Relaxed structures: P42/mnm MnF2(110) on F-43m BeTe(110)

3 cells of MnF2(110) on 3 of BeTe(110), with [1-10] along [1-1-2]; the film is strained by +1.1% and −0.9% in the plane and −0.1% along its normal. The learned potential PET-MAD placed the film on the substrate, for up to three pairs of terminations. DFT then relaxed up to 6 Å on each side of the interface, with the rest of the substrate held and the rest of the film rigid, and the same atoms of each slab alone.

The interface (30 Be, 72 F, 36 Mn and 30 Te atoms), relaxed in r2SCAN+rVV10:
168
Lattice="3.9915 5.6448 0 -7.983 5.6448 0 0 0 53.76" pbc="T T F"
Te 0.005 1.301 7.111
Te -3.986 6.946 7.111
Te 0.005 6.946 7.111
Be -1.99 2.413 7.752
Be -5.982 8.058 7.752
Be -1.99 8.058 7.752
Be 0.002 0.013 9.193
Be -3.989 5.658 9.193
Be 0.002 5.658 9.193
Te -5.985 4.237 9.275
Te -1.993 4.237 9.275
Te 1.998 4.237 9.275
Te 0.002 1.399 11.24
Te -3.989 7.044 11.24
Te 0.002 7.044 11.24
Be -1.994 2.812 11.266
Be -5.985 8.457 11.266
Be -1.994 8.457 11.266
Be 0 0 13.236
Te -5.987 4.234 13.236
Te -1.996 4.234 13.236
Te 1.996 4.234 13.236
Be -3.991 5.645 13.236
Be 0 5.645 13.236
Te 0 1.411 15.232
Be -1.996 2.822 15.232
Be 1.996 2.822 15.232
Te -3.991 7.056 15.232
Te 0 7.056 15.232
Be -1.996 8.467 15.232
Be 0 0 17.228
Te -5.987 4.234 17.228
Te -1.996 4.234 17.228
Te 1.996 4.234 17.228
Be -3.991 5.645 17.228
Be 0 5.645 17.228
Te 0 1.411 19.224
Be -1.996 2.822 19.224
Be 1.996 2.822 19.224
Te -3.991 7.056 19.224
Te 0 7.056 19.224
Be -1.996 8.467 19.224
Be 0.013 0.041 21.224
Te -1.992 4.256 21.242
Te 2.026 4.259 21.224
Be -4.006 5.645 21.225
Be 0.017 5.645 21.181
Te -2.016 9.886 21.218
Te 0 7.103 23.091
Te 0.042 1.514 23.189
Te -4.009 7.023 23.243
Be -2.026 8.444 23.189
Be -1.994 2.846 23.25
Be -5.927 8.547 23.254
Be 0.05 5.78 25.104
Be -4.122 5.579 25.238
Be -7.825 5.861 25.231
Te -2.07 9.752 25.232
Te 2.068 4.386 25.26
Te -1.93 4.234 25.402
F 0.027 6.851 26.148
F 0.416 1.215 26.394
F -4.281 6.355 26.564
Mn -0.621 3.097 27.77
Mn -5.945 6.853 27.918
Mn -2.547 8.779 27.921
F -1.761 1.375 28.045
Mn 2.701 4.919 27.993
Mn -3.202 5.019 28.011
F -2.037 6.736 28.116
Mn 0.105 6.9 28.144
F -4.667 8.533 28.131
F -4.398 3.339 28.166
F 0.556 4.799 28.182
F -7.131 5.141 28.269
F 0.723 2.241 29.151
F -1.854 4.035 29.234
F -4.58 5.969 29.259
F -2.53 8.792 30.039
F 2.741 5.051 30.058
F 0.152 6.979 30.147
Mn 0.82 2.307 31.332
Mn -3.82 9.828 31.338
F -1.277 2.129 31.38
F -3.943 4.028 31.356
Mn -1.831 4.173 31.365
F 0.272 4.337 31.386
F -6.617 5.909 31.352
Mn -4.493 6.077 31.37
Mn 1.502 6.05 31.432
F -2.38 6.215 31.359
Mn -1.181 7.96 31.412
F -5.059 8.117 31.362
F 2.832 5.137 32.726
F 0.171 7.019 32.726
F -2.49 8.9 32.726
F 0.836 2.315 33.463
F -1.825 4.196 33.463
F -4.486 6.078 33.463
F -1.707 1.54 34.802
Mn -0.494 3.256 34.802
F -4.368 3.421 34.802
F 0.719 4.971 34.802
Mn -3.155 5.137 34.802
Mn 2.832 5.137 34.802
F -7.029 5.303 34.802
F -1.942 6.853 34.802
Mn -5.816 7.019 34.802
Mn 0.171 7.019 34.802
F -4.603 8.734 34.802
Mn -2.49 8.9 34.802
F 0.836 2.315 36.142
F -1.825 4.196 36.142
F -4.486 6.078 36.142
F 2.832 5.137 36.879
F 0.171 7.019 36.879
F -2.49 8.9 36.879
F -1.277 2.149 38.218
Mn 0.836 2.315 38.218
F -3.938 4.03 38.218
Mn -1.825 4.196 38.218
F 0.289 4.362 38.218
F -6.599 5.912 38.218
Mn -4.486 6.078 38.218
Mn 1.502 6.078 38.218
F -2.372 6.244 38.218
Mn -1.159 7.96 38.218
F -5.033 8.126 38.218
Mn -3.82 9.841 38.218
F 2.832 5.137 39.558
F 0.171 7.019 39.558
F -2.49 8.9 39.558
F 0.836 2.315 40.295
F -1.825 4.196 40.295
F -4.486 6.078 40.295
F -1.707 1.54 41.634
Mn -0.494 3.256 41.634
F -4.368 3.421 41.634
F 0.719 4.971 41.634
Mn -3.155 5.137 41.634
Mn 2.832 5.137 41.634
F -7.029 5.303 41.634
F -1.942 6.853 41.634
Mn -5.816 7.019 41.634
Mn 0.171 7.019 41.634
F -4.603 8.734 41.634
Mn -2.49 8.9 41.634
F 0.836 2.315 42.974
F -1.825 4.196 42.974
F -4.486 6.078 42.974
F 2.832 5.137 43.711
F 0.171 7.019 43.711
F -2.49 8.9 43.711
F -1.277 2.149 45.05
Mn 0.836 2.315 45.05
F -3.938 4.03 45.05
Mn -1.825 4.196 45.05
F 0.289 4.362 45.05
F -6.599 5.912 45.05
Mn -4.486 6.078 45.05
Mn 1.502 6.078 45.05
F -2.372 6.244 45.05
Mn -1.159 7.96 45.05
F -5.033 8.126 45.05
Mn -3.82 9.841 45.05
F 2.832 5.137 46.39
F 0.171 7.019 46.39
F -2.49 8.9 46.39

The strained slab of P42/mnm MnF2(110) alone (72 F and 36 Mn atoms), relaxed in r2SCAN+rVV10:
108
Lattice="3.9915 5.6448 0 -7.983 5.6448 0 0 0 33.6" pbc="T T F"
F -0.472 4.75 6.952
F -3.133 6.632 6.952
F -5.794 8.514 6.952
Mn 0.86 3.812 8.126
Mn -1.801 5.693 8.126
Mn -4.462 7.575 8.126
F -0.396 2.036 8.168
F -3.057 3.918 8.168
F 2.115 5.588 8.169
F -5.718 5.8 8.168
F -0.545 7.469 8.169
F -3.207 9.351 8.169
Mn -2.466 1.93 8.31
Mn -5.127 3.812 8.31
Mn -7.788 5.693 8.31
F -0.471 4.752 9.588
F -3.132 6.634 9.588
F -5.793 8.515 9.588
F -2.465 1.932 10.337
F -5.127 3.812 10.337
F -7.788 5.694 10.337
Mn -0.469 4.754 11.644
Mn -3.13 6.636 11.644
Mn -5.791 8.517 11.644
Mn -1.135 0.991 11.704
F 0.068 2.692 11.685
Mn -3.796 2.872 11.704
F -2.592 4.574 11.685
Mn -6.457 4.754 11.704
F 1.653 4.934 11.681
F -5.254 6.455 11.685
F -1.008 6.815 11.681
F -3.669 8.697 11.68
F -2.466 1.93 13.015
F -5.127 3.812 13.015
F -7.788 5.693 13.015
F -0.471 4.752 13.752
F -3.132 6.634 13.752
F -5.793 8.516 13.752
Mn -2.466 1.93 15.092
F -0.353 2.096 15.092
Mn -5.127 3.812 15.092
Mn 0.86 3.812 15.092
F -3.014 3.978 15.092
F 2.073 5.527 15.092
Mn -7.788 5.693 15.092
Mn -1.801 5.693 15.092
F -5.675 5.859 15.092
F -0.588 7.409 15.092
Mn -4.462 7.575 15.092
F -3.249 9.29 15.092
F -0.471 4.752 16.431
F -3.132 6.634 16.431
F -5.793 8.516 16.431
F -2.466 1.93 17.169
F -5.127 3.812 17.169
F -7.788 5.693 17.169
Mn -1.136 0.989 18.508
F 0.077 2.705 18.508
Mn -3.797 2.871 18.508
F -2.584 4.586 18.508
Mn -6.458 4.752 18.508
Mn -0.471 4.752 18.508
F 1.643 4.918 18.508
F -5.245 6.468 18.508
Mn -3.132 6.634 18.508
F -1.018 6.8 18.508
Mn -5.793 8.516 18.508
F -3.679 8.682 18.508
F -2.466 1.93 19.848
F -5.127 3.812 19.848
F -7.788 5.693 19.848
F -0.471 4.752 20.584
F -3.132 6.634 20.584
F -5.793 8.516 20.584
Mn -2.466 1.93 21.924
F -0.353 2.096 21.924
Mn -5.127 3.812 21.924
Mn 0.86 3.812 21.924
F -3.014 3.978 21.924
F 2.073 5.527 21.924
Mn -7.788 5.693 21.924
Mn -1.801 5.693 21.924
F -5.675 5.859 21.924
F -0.588 7.409 21.924
Mn -4.462 7.575 21.924
F -3.249 9.29 21.924
F -0.471 4.752 23.264
F -3.132 6.634 23.264
F -5.793 8.516 23.264
F -2.466 1.93 24
F -5.127 3.812 24
F -7.788 5.693 24
Mn -1.136 0.989 25.34
F 0.077 2.705 25.34
Mn -3.797 2.871 25.34
F -2.584 4.586 25.34
Mn -6.458 4.752 25.34
Mn -0.471 4.752 25.34
F 1.643 4.918 25.34
F -5.245 6.468 25.34
Mn -3.132 6.634 25.34
F -1.018 6.8 25.34
Mn -5.793 8.516 25.34
F -3.679 8.682 25.34
F -2.466 1.93 26.68
F -5.127 3.812 26.68
F -7.788 5.693 26.68
